Relaxed structures from a DFT study of these cases:
- tetrakis(ethylmethylamido)hafnium adsorbed on a full inhibitor layer of ethanol (bound by EtOH → C2H5O* + ½ H2; 5.7 per nm²) on bare Ru(0001)
- the reaction Hf(NEtMe)4 → C12H31HfN4* + H* (by C-H scission; Hf(NEtMe)4 = tetrakis(ethylmethylamido)hafnium) at a full inhibitor layer of ethanol (bound by EtOH → C2H5O* + ½ H2; 5.7 per nm²) on bare Ru(0001)
- the reaction [C2H5O]* + Hf(NEtMe)4 → NEtMe* + [C2H5O]Hf(NEtMe)3 (Hf(NEtMe)4 = tetrakis(ethylmethylamido)hafnium) at a full inhibitor layer of ethanol (bound by EtOH → C2H5O* + ½ H2; 5.7 per nm²) on bare Ru(0001)
- the reaction Hf(NEtMe)4 → Hf(NEtMe)3* + NEtMe* (Hf(NEtMe)4 = tetrakis(ethylmethylamido)hafnium) at a full inhibitor layer of ethanol (bound by EtOH → C2H5O* + ½ H2; 5.7 per nm²) on bare Ru(0001)
- tetrakis(ethylmethylamido)hafnium adsorbed on a full inhibitor layer of ethanol (bound by EtOH → C2H5O* + ½ H2; 5.7 per nm²), less one molecule per cell, on bare Ru(0001)
- the reaction Hf(NEtMe)4 → C12H31HfN4* + H* (by C-H scission; Hf(NEtMe)4 = tetrakis(ethylmethylamido)hafnium) at a full inhibitor layer of ethanol (bound by EtOH → C2H5O* + ½ H2; 5.7 per nm²), less one molecule per cell, on bare Ru(0001)
- the reaction Hf(NEtMe)4 → Hf(NEtMe)3* + NEtMe* (Hf(NEtMe)4 = tetrakis(ethylmethylamido)hafnium) at a full inhibitor layer of ethanol (bound by EtOH → C2H5O* + ½ H2; 5.7 per nm²), less one molecule per cell, on bare Ru(0001)
- the reaction [C2H5O]* + Hf(NEtMe)4 → NEtMe* + [C2H5O]Hf(NEtMe)3 (Hf(NEtMe)4 = tetrakis(ethylmethylamido)hafnium) at a full inhibitor layer of ethanol (bound by EtOH → C2H5O* + ½ H2; 5.7 per nm²), less one molecule per cell, on bare Ru(0001)

They can include metastable forms and reference structures, such as a clean host or a free molecule. Learned potentials proposed many of the starting structures, and made any amorphous part.

A slab (C30H77HfN4O9Ru100), relaxed in r2SCAN+rVV10 with the first 50 atoms held:
221
Lattice="13.485 0 0 -6.7425 11.6784 0 0 0 30" pbc="T T F"
Ru 0 1.557 6
Ru 2.697 1.557 6
Ru 5.394 1.557 6
Ru 8.091 1.557 6
Ru 10.788 1.557 6
Ru -1.349 3.893 6
Ru 1.348 3.893 6
Ru 4.045 3.893 6
Ru 6.742 3.893 6
Ru 9.439 3.893 6
Ru -2.697 6.229 6
Ru 0 6.229 6
Ru 2.697 6.229 6
Ru 5.394 6.229 6
Ru 8.091 6.229 6
Ru -4.046 8.564 6
Ru -1.349 8.564 6
Ru 1.348 8.564 6
Ru 4.045 8.564 6
Ru 6.742 8.564 6
Ru -5.394 10.9 6
Ru -2.697 10.9 6
Ru 0 10.9 6
Ru 2.697 10.9 6
Ru 5.394 10.9 6
Ru 1.348 0.779 8.126
Ru 4.045 0.779 8.126
Ru 6.742 0.779 8.126
Ru 9.439 0.779 8.126
Ru 12.136 0.779 8.126
Ru 0 3.114 8.126
Ru 2.697 3.114 8.126
Ru 5.394 3.114 8.126
Ru 8.091 3.114 8.126
Ru 10.788 3.114 8.126
Ru -1.349 5.45 8.126
Ru 1.348 5.45 8.126
Ru 4.045 5.45 8.126
Ru 6.742 5.45 8.126
Ru 9.439 5.45 8.126
Ru -2.697 7.786 8.126
Ru 0 7.786 8.126
Ru 2.697 7.786 8.126
Ru 5.394 7.786 8.126
Ru 8.091 7.786 8.126
Ru -4.046 10.121 8.126
Ru -1.349 10.121 8.126
Ru 1.348 10.121 8.126
Ru 4.045 10.121 8.126
Ru 6.742 10.121 8.126
Ru 0.018 1.547 10.246
Ru 2.681 1.546 10.245
Ru 10.776 1.549 10.248
Ru -1.352 3.905 10.241
Ru 4.055 3.902 10.242
Ru 9.438 3.887 10.248
Ru 0.005 6.226 10.223
Ru 8.104 6.238 10.244
Ru -4.05 8.55 10.243
Ru 6.744 8.559 10.218
Ru -0.006 10.895 10.248
Ru 2.707 10.89 10.246
Ru 5.4 1.555 10.253
Ru 8.089 1.57 10.258
Ru 1.355 3.899 10.273
Ru 6.741 3.878 10.255
Ru -2.693 6.219 10.27
Ru 2.702 6.22 10.264
Ru 5.388 6.22 10.277
Ru -1.333 8.563 10.253
Ru 1.344 8.564 10.275
Ru 4.046 8.57 10.267
Ru -5.396 10.915 10.282
Ru -2.69 10.907 10.254
Ru 5.39 10.893 10.279
Ru 6.777 0.75 12.304
Ru 4.047 0.824 12.301
Ru 9.393 0.767 12.305
Ru 12.125 0.814 12.287
Ru -0.033 3.096 12.281
Ru 2.75 3.111 12.292
Ru 5.353 3.101 12.315
Ru 10.836 3.086 12.297
Ru 8.108 3.16 12.323
Ru 6.766 5.415 12.296
Ru 9.423 5.424 12.296
Ru -1.324 5.464 12.305
Ru 1.348 5.456 12.323
Ru 4.03 5.477 12.304
Ru -2.721 7.814 12.29
Ru 0.018 7.751 12.32
Ru 2.728 7.769 12.297
Ru 5.396 7.765 12.308
Ru 8.05 7.793 12.298
Ru -3.998 10.105 12.287
Ru -1.383 10.081 12.315
Ru 1.319 10.141 12.3
Ru 6.742 10.075 12.29
Ru 1.34 0.758 12.381
Ru 4.026 10.118 12.375
O -1.348 2.392 13.846
O -0.005 6.147 13.841
O 6.714 8.483 13.838
O 8.054 0.006 13.866
O 4.011 2.384 13.879
O 8.234 4.66 13.907
O -2.686 9.308 13.864
O 1.351 0.84 14.365
O 4.052 10.124 14.377
H 3.403 8.194 14.721
H 2.163 9.431 14.846
H 6.52 11.266 14.864
H 3.555 4.747 15.027
H -5.36 10.545 14.95
H -3.181 5.994 15.061
C 3.226 9.239 15.068
C -5.918 11.479 15.144
H 6.324 1.501 15.189
C 0.026 5.912 15.248
H 6.566 6.218 15.185
C 7.898 0.048 15.28
C -1.403 2.558 15.258
C 3.777 2.622 15.27
C 8.646 4.646 15.271
H 4.982 6.969 15.307
C 6.622 8.364 15.257
C -2.598 9.378 15.281
H -1.56 11.248 15.28
H -3.313 11.401 15.335
H 10.12 1.735 15.429
H 7.922 2.186 15.447
H 9.302 3.78 15.424
H 5.2 4.228 15.432
H 0.308 4.864 15.402
H 8.776 6.792 15.419
H 2.723 2.399 15.46
H -1.71 3.593 15.462
H 2 6.696 15.505
H 11.402 0.546 15.637
H -0.386 2.417 15.637
C 4.14 4.042 15.63
C 9.381 5.913 15.646
H -0.992 6.055 15.628
C 6.016 7.038 15.649
H -1.729 8.783 15.596
H 6.015 9.203 15.607
H 0.534 10.87 15.575
C 7.273 1.351 15.709
H 0.711 7.884 15.75
H 7.632 8.476 15.664
H -3.499 8.913 15.702
C -2.468 10.819 15.709
H 2.144 11.595 15.726
H 4.382 1.912 15.844
C 11.111 1.576 15.861
H 7.753 4.507 15.891
C 1 6.843 15.918
C 0.901 0.121 16.63
C 3.447 9.321 16.574
H 3.934 4.236 16.687
H 9.627 5.917 16.713
H 6.037 6.907 16.735
H 7.1 1.363 16.789
H -2.423 10.905 16.798
H 1.934 0.277 16.947
H 0.33 1.017 16.878
H 11.048 1.709 16.945
H 4.437 8.966 16.86
H 3.352 10.355 16.913
H 1.033 6.653 16.994
H 2.706 8.716 17.102
H -6.256 10.969 17.207
H -1.568 6.976 17.403
H -2.223 4.659 17.719
H -4.924 9.034 17.707
H 7.724 3.979 18.046
H 8.17 7.338 18.005
H 5.96 3.862 18.163
H 6.954 8.577 18.305
C 8.028 8.356 18.394
H -2.715 8.946 18.405
H -0.962 9.175 18.356
C -1.561 7.113 18.496
C 6.888 3.868 18.74
C -2.23 4.848 18.805
H -0.549 6.815 18.825
C -1.766 8.586 18.804
N -2.537 6.234 19.11
H 6.981 2.895 19.226
H 10.517 4.177 19.25
H -1.235 4.562 19.183
H 6.66 5.948 19.239
H 6.589 10.477 19.544
H -4.385 10.472 19.551
N 8.528 8.463 19.748
C 6.892 5.01 19.755
H -1.758 8.778 19.882
C -4.942 9.823 20.25
Hf 9.434 6.757 20.385
H 6.078 4.852 20.483
N 8.156 5.166 20.452
C 7.156 10.42 20.474
H 8.646 3.116 20.79
H -6.249 11.434 20.871
H -4.386 9.833 21.193
H 6.585 9.814 21.18
C 8.466 4.055 21.331
H -1.161 6.816 21.447
H 9.37 4.269 21.911
H 7.652 3.867 22.05
N -3.115 7.059 22.18
C -1.681 7.008 22.387
H 7.874 8.143 22.553
H -1.299 7.954 22.801
H 7.77 6.408 22.884
H -1.4 6.212 23.093
C 8.164 7.357 23.257
C -3.812 7.302 23.429
H -3.461 8.248 23.873
H -3.559 6.517 24.163
H 7.674 7.571 24.208

A slab (C30H77HfN4O9Ru100), relaxed in r2SCAN+rVV10 with the first 50 atoms held:
221
Lattice="13.485 0 0 -6.7425 11.6784 0 0 0 30" pbc="T T F"
Ru 0 1.557 6
Ru 2.697 1.557 6
Ru 5.394 1.557 6
Ru 8.091 1.557 6
Ru 10.788 1.557 6
Ru -1.349 3.893 6
Ru 1.348 3.893 6
Ru 4.045 3.893 6
Ru 6.742 3.893 6
Ru 9.439 3.893 6
Ru -2.697 6.229 6
Ru 0 6.229 6
Ru 2.697 6.229 6
Ru 5.394 6.229 6
Ru 8.091 6.229 6
Ru -4.046 8.564 6
Ru -1.349 8.564 6
Ru 1.348 8.564 6
Ru 4.045 8.564 6
Ru 6.742 8.564 6
Ru -5.394 10.9 6
Ru -2.697 10.9 6
Ru 0 10.9 6
Ru 2.697 10.9 6
Ru 5.394 10.9 6
Ru 1.348 0.779 8.126
Ru 4.045 0.779 8.126
Ru 6.742 0.779 8.126
Ru 9.439 0.779 8.126
Ru 12.136 0.779 8.126
Ru 0 3.114 8.126
Ru 2.697 3.114 8.126
Ru 5.394 3.114 8.126
Ru 8.091 3.114 8.126
Ru 10.788 3.114 8.126
Ru -1.349 5.45 8.126
Ru 1.348 5.45 8.126
Ru 4.045 5.45 8.126
Ru 6.742 5.45 8.126
Ru 9.439 5.45 8.126
Ru -2.697 7.786 8.126
Ru 0 7.786 8.126
Ru 2.697 7.786 8.126
Ru 5.394 7.786 8.126
Ru 8.091 7.786 8.126
Ru -4.046 10.121 8.126
Ru -1.349 10.121 8.126
Ru 1.348 10.121 8.126
Ru 4.045 10.121 8.126
Ru 6.742 10.121 8.126
Ru 0.018 1.557 10.236
Ru -1.35 3.906 10.244
Ru 4.05 3.903 10.246
Ru 0.003 6.228 10.22
Ru 5.376 6.223 10.241
Ru 8.11 6.235 10.233
Ru -4.054 8.559 10.241
Ru -1.332 8.566 10.247
Ru 6.745 8.577 10.242
Ru 2.712 10.906 10.237
Ru 2.681 1.552 10.26
Ru 5.394 1.558 10.257
Ru 8.083 1.575 10.257
Ru 10.776 1.558 10.252
Ru 1.357 3.901 10.281
Ru 6.742 3.875 10.269
Ru 9.435 3.89 10.26
Ru -2.702 6.219 10.265
Ru 2.695 6.233 10.267
Ru 1.341 8.557 10.269
Ru 4.042 8.576 10.256
Ru -5.391 10.898 10.263
Ru -2.696 10.914 10.262
Ru -0.016 10.905 10.255
Ru 5.386 10.892 10.266
Ru 1.326 0.71 12.349
Ru 4.041 0.826 12.32
Ru 6.77 0.765 12.317
Ru 9.394 0.772 12.309
Ru 12.106 0.81 12.272
Ru -0.026 3.085 12.292
Ru 2.729 3.104 12.308
Ru 5.35 3.109 12.313
Ru 10.83 3.093 12.296
Ru 9.44 5.407 12.324
Ru -1.324 5.472 12.3
Ru 1.347 5.464 12.325
Ru 4.001 5.469 12.294
Ru 6.713 5.483 12.253
Ru -2.719 7.817 12.278
Ru 0.008 7.752 12.316
Ru 2.759 7.844 12.346
Ru 5.427 7.753 12.281
Ru 8.05 7.767 12.311
Ru -4.014 10.088 12.295
Ru -1.382 10.084 12.319
Ru 4.014 10.086 12.33
Ru 1.314 10.162 12.268
Ru 6.763 10.183 12.328
Ru 8.113 3.182 12.351
O 0.013 6.183 13.844
O -1.302 2.367 13.861
O 4.058 2.368 13.897
O 6.753 6.989 13.857
O -2.658 9.233 13.882
O 1.355 11.665 13.852
O 8.547 4.478 14.024
O 3.26 9.152 14.071
O -6.299 11.342 14.064
H -4.606 10.395 14.779
H -2.507 5.222 14.914
H 5.173 9.077 14.851
H 9.66 3.137 15.128
H 6.31 4.666 15.113
H 4.172 7.654 15.15
C 4.156 8.748 15.105
C -5.605 10.692 15.122
C 9.177 4.115 15.24
H 6.089 0.833 15.327
C -1.14 2.284 15.27
C 3.977 2.497 15.316
H 1.902 3.05 15.312
H 3.01 4.417 15.288
H 4.907 5.718 15.346
C 0.155 6.053 15.256
H 2.208 6.662 15.25
C 6.804 6.745 15.253
H -1.937 7.996 15.345
C -2.601 8.863 15.254
C 1.259 11.565 15.268
H 11.768 0.232 15.37
H 7.339 9.769 15.375
H -0.084 2.081 15.471
H 0.342 4.995 15.477
H 7.848 6.56 15.517
H 1.065 7.977 15.517
H 0.906 10.556 15.508
H 10.433 1.372 15.604
H 7.443 1.943 15.556
C 5.95 5.558 15.634
H -3.607 8.544 15.558
H 3.826 1.497 15.738
H 4.936 2.872 15.685
H -1.394 3.257 15.706
C 2.85 3.422 15.71
C 10.196 5.142 15.677
H -0.797 6.333 15.717
H 2.262 11.661 15.687
C 7.067 0.946 15.798
C 11.483 1.181 15.83
H 9.747 6.131 15.791
C 1.274 6.93 15.752
H 6.48 7.652 15.777
H -1.085 10.266 15.803
H 8.392 4.012 16.004
H -2.729 10.885 15.993
H 1.758 0.833 16.097
C -2.098 10.002 16.106
C -5.486 11.574 16.348
C 3.759 9.309 16.456
H 3.829 10.396 16.468
H 10.645 4.861 16.634
H 5.991 5.387 16.714
H 2.74 9.024 16.72
H 0.278 0.125 16.769
H 2.778 3.501 16.799
H 1.403 6.817 16.831
H 6.949 0.862 16.883
H 11.596 1.111 16.916
H -4.896 11.065 17.116
H 4.434 8.918 17.224
H -2.083 9.712 17.161
H 8.394 8.53 17.338
H -2.156 6.961 17.814
H 7.587 7.024 17.792
H 7.296 3.362 17.915
H -0.865 5.767 17.885
H 9.84 3.347 18.013
H 9.128 1.731 18.097
C 7.91 7.997 18.171
H 0.001 8.037 18.393
H 7.003 8.562 18.434
C -1.474 6.449 18.501
C 9.218 2.685 18.62
C 7.852 3.295 18.867
H 5.949 5.202 18.998
H -3.724 9.672 19.053
C -0.564 7.488 19.152
N 8.816 7.813 19.283
H -1.13 3.876 19.376
N -2.26 5.669 19.442
H 7.262 2.616 19.506
N 7.932 4.598 19.488
H 9.739 2.508 19.565
H -1.158 8.209 19.717
H 0.155 7.029 19.834
C -4.176 9.056 19.849
C 6.621 5.101 19.864
H 7.45 10.191 19.925
C -1.49 4.626 20.096
Hf 9.308 5.993 20.051
H 6.695 6.101 20.319
H -3.363 8.822 20.548
H 6.121 4.451 20.597
H -0.615 5.017 20.633
C -5.228 9.878 20.589
H -2.105 4.101 20.835
H -4.782 10.78 21.013
H 7.826 9.29 21.401
H -2.274 7.115 22.034
N 9.371 6.107 22.089
H 7.788 4.818 22.478
C -3.06 6.854 22.75
H 6.915 7.124 22.881
C 8.397 5.553 23.013
H -3.41 7.792 23.205
H -2.589 6.258 23.546
C 7.476 6.591 23.651
H 8.919 4.997 23.81
H 8.04 7.327 24.227
H 6.764 6.115 24.328

A slab (C18H45O9Ru100), relaxed in r2SCAN+rVV10 with the first 50 atoms held:
172
Lattice="13.485 0 0 -6.7425 11.6784 0 0 0 25" pbc="T T F"
Ru 0 1.557 6
Ru 2.697 1.557 6
Ru 5.394 1.557 6
Ru 8.091 1.557 6
Ru 10.788 1.557 6
Ru -1.349 3.893 6
Ru 1.348 3.893 6
Ru 4.045 3.893 6
Ru 6.742 3.893 6
Ru 9.439 3.893 6
Ru -2.697 6.229 6
Ru 0 6.229 6
Ru 2.697 6.229 6
Ru 5.394 6.229 6
Ru 8.091 6.229 6
Ru -4.046 8.564 6
Ru -1.349 8.564 6
Ru 1.348 8.564 6
Ru 4.045 8.564 6
Ru 6.742 8.564 6
Ru -5.394 10.9 6
Ru -2.697 10.9 6
Ru 0 10.9 6
Ru 2.697 10.9 6
Ru 5.394 10.9 6
Ru 1.348 0.779 8.126
Ru 4.045 0.779 8.126
Ru 6.742 0.779 8.126
Ru 9.439 0.779 8.126
Ru 12.136 0.779 8.126
Ru 0 3.114 8.126
Ru 2.697 3.114 8.126
Ru 5.394 3.114 8.126
Ru 8.091 3.114 8.126
Ru 10.788 3.114 8.126
Ru -1.349 5.45 8.126
Ru 1.348 5.45 8.126
Ru 4.045 5.45 8.126
Ru 6.742 5.45 8.126
Ru 9.439 5.45 8.126
Ru -2.697 7.786 8.126
Ru 0 7.786 8.126
Ru 2.697 7.786 8.126
Ru 5.394 7.786 8.126
Ru 8.091 7.786 8.126
Ru -4.046 10.121 8.126
Ru -1.349 10.121 8.126
Ru 1.348 10.121 8.126
Ru 4.045 10.121 8.126
Ru 6.742 10.121 8.126
Ru 8.1 1.543 10.246
Ru 10.777 1.538 10.242
Ru 0.009 1.55 10.244
Ru -1.345 3.9 10.238
Ru 4.051 3.898 10.23
Ru 9.444 3.903 10.248
Ru -2.697 6.225 10.25
Ru 0 6.229 10.235
Ru 8.106 6.23 10.249
Ru 6.745 8.553 10.226
Ru -2.689 10.892 10.214
Ru 2.692 1.552 10.261
Ru 5.395 1.559 10.277
Ru 1.35 3.886 10.271
Ru 6.728 3.879 10.253
Ru 2.703 6.221 10.274
Ru 5.385 6.228 10.28
Ru -4.041 8.553 10.262
Ru -1.336 8.564 10.262
Ru 1.346 8.557 10.256
Ru 4.054 8.568 10.274
Ru -5.397 10.91 10.276
Ru -0.011 10.892 10.256
Ru 2.712 10.899 10.253
Ru 5.394 10.898 10.283
Ru 4.065 0.723 12.289
Ru 6.807 0.777 12.318
Ru 9.377 0.75 12.327
Ru 12.114 0.818 12.299
Ru -0.044 3.105 12.288
Ru 2.729 3.133 12.288
Ru 5.358 3.123 12.314
Ru 8.099 3.099 12.251
Ru 10.83 3.092 12.278
Ru 4.046 5.418 12.333
Ru 6.813 5.415 12.311
Ru -1.394 5.459 12.285
Ru 1.279 5.498 12.315
Ru 0.012 7.745 12.347
Ru -2.715 7.75 12.28
Ru 2.729 7.782 12.29
Ru 5.432 7.778 12.308
Ru 8.102 7.809 12.308
Ru -4.006 10.128 12.295
Ru -1.354 10.103 12.319
Ru 1.312 10.085 12.264
Ru 6.755 10.075 12.295
Ru 1.347 0.814 12.361
Ru 9.396 5.457 12.353
Ru 4.042 10.106 12.371
O -1.379 2.4 13.842
O -2.639 10.857 13.836
O 3.881 3.895 13.887
O 6.8 8.533 13.851
O 8.097 0.76 14.05
O 8.125 5.249 14.045
O 0.688 6.623 14.059
O 1.309 1.056 14.345
H 8.375 3.138 14.255
H -1.111 5.576 14.39
H 2.603 8.39 14.403
O 4.045 9.902 14.371
H 0.843 10.505 14.65
H 4.285 7.875 14.69
C 8.202 4.084 14.844
H 6.632 11.317 14.847
C -0.269 6.087 14.942
C 3.578 8.698 14.89
H -5.179 10.781 14.894
H 6.085 3.928 15.024
C 1.438 11.377 15.001
H 5.089 1.24 15.149
H 2.479 11.055 15.062
C -5.832 11.639 15.122
H 2.538 5.824 15.175
H -1.383 7.9 15.181
C -1.452 2.551 15.257
H 2.484 3.285 15.267
C 3.417 3.859 15.252
C 6.839 8.608 15.28
C -2.435 10.931 15.254
H 3.336 1.142 15.368
H 10.073 1.7 15.415
H -1.78 3.576 15.467
H 9.107 4.156 15.465
H 0.205 5.293 15.537
H 5.945 6.667 15.474
H -1.479 10.447 15.483
H 11.377 0.523 15.596
H -0.436 2.424 15.64
H 7.783 9.084 15.558
H 6.016 9.264 15.578
C 4.288 0.701 15.665
C 6.96 3.875 15.677
H -3.232 10.358 15.742
C 11.07 1.545 15.837
H 4.161 3.312 15.838
C 3.225 5.248 15.801
H 7.676 6.696 15.762
C -0.868 7.169 15.811
H 4.178 5.777 15.851
C 6.753 7.249 15.92
H 6.985 2.889 16.143
H 6.676 0.549 16.304
C 7.684 0.148 16.36
H -0.076 7.681 16.365
C 3.325 8.781 16.389
H 6.865 4.632 16.456
H -1.584 6.748 16.521
C 0.96 0.244 16.617
H 2.584 9.544 16.625
H 4.421 0.814 16.745
H 8.342 0.919 16.766
H 2.814 5.19 16.813
H 2.969 7.821 16.767
H 1.967 0.508 16.941
H 0.29 1.058 16.895
H 11.014 1.651 16.924
H 4.251 9.037 16.909
H 6.565 7.353 16.992
H 0.934 10.985 17.058
H -6.097 11.032 17.168

A slab (C30H77HfN4O9Ru100), relaxed in r2SCAN+rVV10 with the first 50 atoms held:
221
Lattice="13.485 0 0 -6.7425 11.6784 0 0 0 30" pbc="T T F"
Ru 0 1.557 6
Ru 2.697 1.557 6
Ru 5.394 1.557 6
Ru 8.091 1.557 6
Ru 10.788 1.557 6
Ru -1.349 3.893 6
Ru 1.348 3.893 6
Ru 4.045 3.893 6
Ru 6.742 3.893 6
Ru 9.439 3.893 6
Ru -2.697 6.229 6
Ru 0 6.229 6
Ru 2.697 6.229 6
Ru 5.394 6.229 6
Ru 8.091 6.229 6
Ru -4.046 8.564 6
Ru -1.349 8.564 6
Ru 1.348 8.564 6
Ru 4.045 8.564 6
Ru 6.742 8.564 6
Ru -5.394 10.9 6
Ru -2.697 10.9 6
Ru 0 10.9 6
Ru 2.697 10.9 6
Ru 5.394 10.9 6
Ru 1.348 0.779 8.126
Ru 4.045 0.779 8.126
Ru 6.742 0.779 8.126
Ru 9.439 0.779 8.126
Ru 12.136 0.779 8.126
Ru 0 3.114 8.126
Ru 2.697 3.114 8.126
Ru 5.394 3.114 8.126
Ru 8.091 3.114 8.126
Ru 10.788 3.114 8.126
Ru -1.349 5.45 8.126
Ru 1.348 5.45 8.126
Ru 4.045 5.45 8.126
Ru 6.742 5.45 8.126
Ru 9.439 5.45 8.126
Ru -2.697 7.786 8.126
Ru 0 7.786 8.126
Ru 2.697 7.786 8.126
Ru 5.394 7.786 8.126
Ru 8.091 7.786 8.126
Ru -4.046 10.121 8.126
Ru -1.349 10.121 8.126
Ru 1.348 10.121 8.126
Ru 4.045 10.121 8.126
Ru 6.742 10.121 8.126
Ru 0.005 1.546 10.247
Ru 10.782 1.535 10.246
Ru 8.103 1.56 10.248
Ru -1.348 3.895 10.232
Ru 4.057 3.891 10.249
Ru 6.739 3.875 10.213
Ru 9.444 3.882 10.247
Ru -2.695 6.224 10.25
Ru 0.012 6.218 10.248
Ru 6.744 8.564 10.213
Ru -2.688 10.892 10.222
Ru 2.69 1.555 10.25
Ru 5.387 1.575 10.291
Ru 1.349 3.896 10.286
Ru 2.686 6.227 10.266
Ru 5.396 6.229 10.273
Ru 8.095 6.23 10.255
Ru -4.048 8.556 10.259
Ru -1.33 8.559 10.252
Ru 1.357 8.554 10.252
Ru 4.046 8.563 10.273
Ru -5.398 10.905 10.274
Ru -0.008 10.889 10.253
Ru 2.709 10.903 10.255
Ru 5.393 10.894 10.282
Ru 4.044 0.719 12.282
Ru 6.816 0.752 12.305
Ru 9.372 0.772 12.338
Ru 12.12 0.81 12.298
Ru -0.047 3.098 12.279
Ru 2.771 3.096 12.281
Ru 8.072 3.134 12.263
Ru 10.818 3.102 12.296
Ru 6.749 5.407 12.282
Ru 9.492 5.446 12.294
Ru -1.375 5.463 12.278
Ru 4.031 5.494 12.304
Ru -2.671 7.746 12.302
Ru -0.023 7.784 12.293
Ru 2.686 7.787 12.301
Ru 5.437 7.785 12.292
Ru 8.076 7.779 12.339
Ru -3.99 10.131 12.285
Ru -1.344 10.09 12.325
Ru 1.325 10.075 12.262
Ru 6.762 10.08 12.295
Ru 1.342 0.791 12.359
Ru 1.306 5.47 12.371
Ru 4.031 10.093 12.373
Ru 5.386 3.128 12.471
H 9.426 7.015 13.368
O 12.061 2.322 13.862
O 6.877 3.84 13.873
O 6.826 8.529 13.882
O -2.636 10.795 13.86
O 3.93 2.829 13.999
O 8.027 0.758 14.079
O 1.335 0.995 14.361
H 3.262 5.47 14.365
O 1.165 5.644 14.392
O 4.101 9.94 14.384
H 5.052 5.219 14.625
H 2.772 8.359 14.626
H 4.482 7.94 14.741
H 0.821 3.639 14.764
H -1.313 6.937 14.806
H 0.406 10.71 14.786
H 6.703 11.192 14.807
H -0.581 4.69 14.939
H -5.094 10.726 14.914
C 4.048 5.038 15.016
H 0.318 8.52 15.013
C 3.766 8.742 14.992
H 2.17 10.803 14.977
C 1.239 11.381 15.038
H 9.084 2.896 15.078
C 0.513 4.642 15.112
C -5.786 11.56 15.113
H 10.16 1.106 15.249
C 3.801 3.558 15.201
H 7.466 6.35 15.167
C 11.93 2.304 15.275
C 7.068 3.58 15.261
H 8.928 4.638 15.3
C 7.131 8.46 15.267
C -2.453 10.704 15.268
H 5.173 0.956 15.364
H -3.68 6.804 15.393
H 8.173 8.781 15.394
H 11.622 0.171 15.474
H 6.686 2.577 15.462
H -1.529 10.147 15.466
H 3.431 0.952 15.594
H 11.441 3.239 15.582
H 2.793 3.367 15.581
C 8.532 3.67 15.611
C 11.136 1.111 15.735
H -0.544 2.292 15.689
H -3.286 10.124 15.687
C 4.349 0.419 15.838
H 6.483 4.304 15.837
C 6.952 7.065 15.816
C -1.654 7.155 15.826
H 6.488 9.179 15.785
H 4.508 3.146 15.933
H 5.9 6.79 15.868
H 3.952 5.594 15.956
H 1.106 7.344 16.048
C 0.431 8.202 16.061
C -2.985 6.666 16.224
H -2.939 5.583 16.397
C 7.798 0.227 16.455
H 6.894 0.826 16.55
C 3.714 8.913 16.505
C 0.943 0.168 16.611
C 0.786 4.745 16.612
N -0.875 7.827 16.616
H 0.859 9.016 16.642
H 8.678 3.544 16.69
H 8.649 0.829 16.771
H 10.992 1.15 16.821
H 1.855 4.875 16.796
H 7.378 6.995 16.822
H 3.024 9.716 16.771
H 4.505 0.413 16.923
H 0.208 0.932 16.867
H 4.701 9.188 16.888
H 1.92 0.509 16.954
H 3.394 7.989 16.996
H 0.469 3.825 17.112
H 0.26 5.582 17.075
H -3.369 7.16 17.121
H 0.958 11.061 17.144
H -6.064 10.937 17.161
H -4.153 9.617 17.825
H -2.519 10.167 18.118
C -3.413 9.761 18.627
H -1.211 4.483 18.745
H -2.44 5.743 18.764
Hf -1.137 8.088 18.787
H 2.025 9.912 18.773
H 1.552 8.235 18.891
H 2.746 0.098 19.146
H 8.488 7.656 19.116
N -3.056 8.475 19.222
C -1.607 5.318 19.336
C 1.451 9.212 19.396
N 0.043 9.596 19.396
H 0.503 11.651 19.374
N -0.582 6.327 19.58
C -3.93 10.796 19.619
H 0.93 4.889 19.672
H -1.197 11.266 19.651
C -4.172 7.789 19.832
C -0.179 10.948 19.87
H -4.929 10.536 19.971
H 1.411 6.51 20.147
C 0.601 5.782 20.225
H -3.866 6.804 20.186
H -2.037 4.918 20.262
H -3.269 10.865 20.486
H -4.57 8.337 20.693
H 3.105 8.744 20.708
C 2.085 9.127 20.78
H -0.027 11.041 20.952
H 2.132 10.11 21.249
H 1.508 8.466 21.431
C 0.392 5.429 21.694
H -0.368 4.657 21.819
H 1.319 5.051 22.13
H 0.078 6.31 22.256
